Relaxed structures: In0.125Al0.875N/GaN on GaN(0001)

Each layer is strained to the substrate's lattice, and an alloy is one quasirandom cell.

A superlattice of the two layers (Al21Ga24In3N48), relaxed in r2SCAN:
96
Lattice="6.364 0 0 -3.182 5.5114 0 0 0 30.6792" pbc="T T T"
N 0 1.69 0.635
N -1.72 4.673 0.635
N 1.72 4.673 0.635
N 3.182 1.84 0.716
Al 1.579 0.916 1.276
Al 4.785 0.916 1.276
In 0 3.676 1.282
Al 3.182 3.692 1.269
N 1.584 0.923 3.193
N 4.78 0.923 3.193
N 3.182 3.685 3.177
N 0 3.678 3.408
Al 0 1.825 3.841
Al 3.182 1.848 3.759
Al -1.612 4.605 3.819
Al 1.612 4.605 3.819
N 3.182 1.855 5.65
N 0 1.832 5.74
N -1.613 4.604 5.699
N 1.613 4.604 5.699
Al 0 3.708 6.247
Al 1.619 0.92 6.259
Al 4.745 0.92 6.259
Al 3.182 3.673 6.284
N 1.73 0.864 8.125
N 4.634 0.864 8.125
N 0 3.83 8.145
N 3.182 3.668 8.189
In 0 1.83 8.787
Al 3.182 1.833 8.803
Al -1.599 4.619 8.756
Al 1.599 4.619 8.756
N -1.72 4.681 10.65
N 1.72 4.681 10.65
N 3.182 1.84 10.744
N 0 1.701 10.897
Al 3.182 3.696 11.317
Al 1.599 0.906 11.379
Al 4.765 0.906 11.379
In 0 3.726 11.378
N 1.605 0.895 13.288
N 4.759 0.895 13.288
N 3.182 3.673 13.251
N 0 3.67 13.492
Al 0 1.803 13.884
Al 3.182 1.831 13.86
Al -1.607 4.589 13.915
Al 1.607 4.589 13.915
N 0 1.81 15.778
N 3.182 1.832 15.76
N -1.607 4.588 15.797
N 1.607 4.588 15.797
Ga 1.594 0.912 16.428
Ga 4.77 0.912 16.428
Ga 0 3.66 16.397
Ga 3.182 3.659 16.44
N 1.594 0.912 18.384
N 4.77 0.912 18.384
N 0 3.664 18.367
N 3.182 3.662 18.391
Ga 0 1.831 19.008
Ga 3.182 1.828 19.023
Ga -1.587 4.583 19.008
Ga 1.587 4.583 19.008
N 0 1.83 20.969
N 3.182 1.83 20.98
N -1.59 4.585 20.969
N 1.59 4.585 20.969
Ga 1.589 0.91 21.604
Ga 4.775 0.91 21.604
Ga 0 3.667 21.603
Ga 3.182 3.67 21.603
N 1.589 0.913 23.564
N 4.775 0.913 23.564
N 0 3.67 23.564
N 3.182 3.674 23.563
Ga 0 1.835 24.198
Ga 3.182 1.834 24.185
Ga -1.59 4.588 24.199
Ga 1.59 4.588 24.199
N 3.182 1.837 26.14
N 0 1.84 26.16
N -1.588 4.591 26.16
N 1.588 4.591 26.16
Ga 1.596 0.921 26.779
Ga 4.767 0.922 26.779
Ga 0 3.674 26.804
Ga 3.182 3.668 26.78
N 1.601 0.926 28.732
N 4.762 0.927 28.732
N 3.182 3.665 28.734
N 0 3.676 28.78
Ga 0 1.815 29.369
Ga 3.182 1.839 29.403
Ga -1.611 4.608 29.369
Ga 1.611 4.608 29.369
